Relaxed surfaces of Fe4MnGe (Cmmm)

Miller indices refer to the conventional cell with roughly a = 4.1 Å, b = 8.7 Å, c = 4.1 Å. A slab's termination, or an adsorbate's site, needn't be the most stable one. Unless it was free, the lattice is the bulk crystal's, which may come from another functional.

A (010) slab (16 Fe, 4 Ge and 4 Mn atoms, net moment 0.6 μB), relaxed in r2SCAN with the first 12 atoms held:
24
Lattice="4.1376 0 0 0 4.1326 0 0 0 30.0346" pbc="T T F"
Mn 0 0 11.446
Ge 2.069 2.066 11.5
Fe 2.069 0 12.93
Fe 0 2.066 12.971
Fe 0 0 14.259
Fe 2.069 2.066 14.282
Mn 2.069 0 15.753
Ge 0 2.066 15.806
Fe 0 0 17.236
Fe 2.069 2.066 17.277
Fe 2.069 0 18.566
Fe 0 2.066 18.588
Mn 2.069 0 7.126
Ge 0 2.066 7.312
Fe 0 0 8.654
Fe 2.069 2.066 8.696
Fe 2.069 0 9.964
Fe 0 2.066 9.997
Mn 0 0 20.048
Ge 2.069 2.066 20.068
Fe 2.069 0 21.57
Fe 0 2.066 21.573
Fe 0 0 22.808
Fe 2.069 2.066 22.839

A (010) slab (16 Fe, 4 Ge and 4 Mn atoms, net moment 2.5 μB), relaxed in r2SCAN with the first 12 atoms held:
24
Lattice="4.1376 0 0 0 4.1326 0 0 0 30.0758" pbc="T T F"
Fe 2.069 0 11.446
Fe 0 2.066 11.488
Fe 0 0 12.776
Fe 2.069 2.066 12.799
Mn 2.069 0 14.269
Ge 0 2.066 14.323
Fe 0 0 15.753
Fe 2.069 2.066 15.794
Fe 2.069 0 17.082
Fe 0 2.066 17.105
Mn 0 0 18.576
Ge 2.069 2.066 18.629
Fe 0 0 7.186
Fe 2.069 2.066 7.231
Fe 2.069 0 8.46
Fe 0 2.066 8.464
Mn 0 0 9.985
Ge 2.069 2.066 10.014
Fe 2.069 0 20.075
Fe 0 2.066 20.061
Fe 0 0 21.363
Fe 2.069 2.066 21.386
Ge 0 2.066 22.771
Mn 2.069 0 22.955

A (131) slab (48 Fe, 12 Ge and 12 Mn atoms), relaxed in r2SCAN with the first 24 atoms held:
72
Lattice="5.8479 0 0 -2.9345 12.2932 0 0 0 24.6275" pbc="T T F"
Fe 2.927 5.907 11.237
Fe -1.464 12.054 11.237
Mn 0.007 1.85 11.278
Ge 2.931 1.887 11.317
Fe 4.391 3.932 11.313
Fe 1.467 3.961 11.342
Fe 0.003 5.923 11.253
Ge -1.46 8.034 11.317
Mn 1.464 7.996 11.278
Fe 0 10.079 11.313
Fe 2.924 10.108 11.342
Fe 1.46 12.069 11.253
Fe 0.007 3.821 13.286
Fe 2.931 3.836 13.302
Mn 4.391 5.91 13.327
Fe -1.46 9.983 13.302
Fe 1.464 9.967 13.286
Mn 0 12.057 13.327
Fe 1.471 1.846 13.361
Fe 4.395 1.875 13.39
Ge 1.467 5.948 13.365
Fe 0.003 8.021 13.39
Fe 2.927 7.992 13.361
Ge 2.924 12.094 13.365
Mn -0.01 6.019 7.119
Mn 1.446 12.166 7.119
Fe 2.866 1.985 7.198
Fe 1.497 3.934 7.231
Fe 4.375 3.856 7.203
Ge 2.949 6.02 7.184
Fe -1.526 8.132 7.198
Fe -0.016 10.003 7.203
Fe 2.954 10.081 7.231
Ge -1.442 12.167 7.184
Fe 0.078 2.014 7.251
Fe 1.534 8.16 7.251
Fe 4.399 1.839 9.128
Fe 0.008 7.986 9.128
Fe 1.472 1.854 9.2
Fe 2.929 8.001 9.2
Mn 2.942 3.937 9.264
Ge 0.009 3.976 9.308
Fe 1.471 6.018 9.268
Fe 4.384 6.042 9.305
Mn -1.45 10.084 9.264
Ge 1.466 10.122 9.308
Fe -0.007 12.189 9.305
Fe 2.928 12.164 9.268
Fe 2.931 1.72 15.342
Fe -1.461 7.867 15.342
Fe 0.021 1.73 15.357
Mn 1.47 3.82 15.372
Ge 4.399 3.821 15.368
Fe -0.003 5.899 15.433
Fe 2.944 5.914 15.417
Fe 1.478 7.877 15.357
Ge 0.007 9.968 15.368
Mn 2.927 9.967 15.372
Fe 1.453 12.045 15.433
Fe -1.447 12.06 15.417
Fe 1.49 5.798 17.347
Fe 2.947 11.945 17.347
Fe 2.897 3.844 17.44
Fe 4.37 5.721 17.387
Fe -1.494 9.991 17.44
Fe -0.021 11.868 17.387
Ge 1.488 1.741 17.498
Mn 4.389 1.751 17.485
Fe 0.047 3.866 17.461
Mn -0.002 7.897 17.485
Ge 2.944 7.888 17.498
Fe 1.504 10.013 17.461
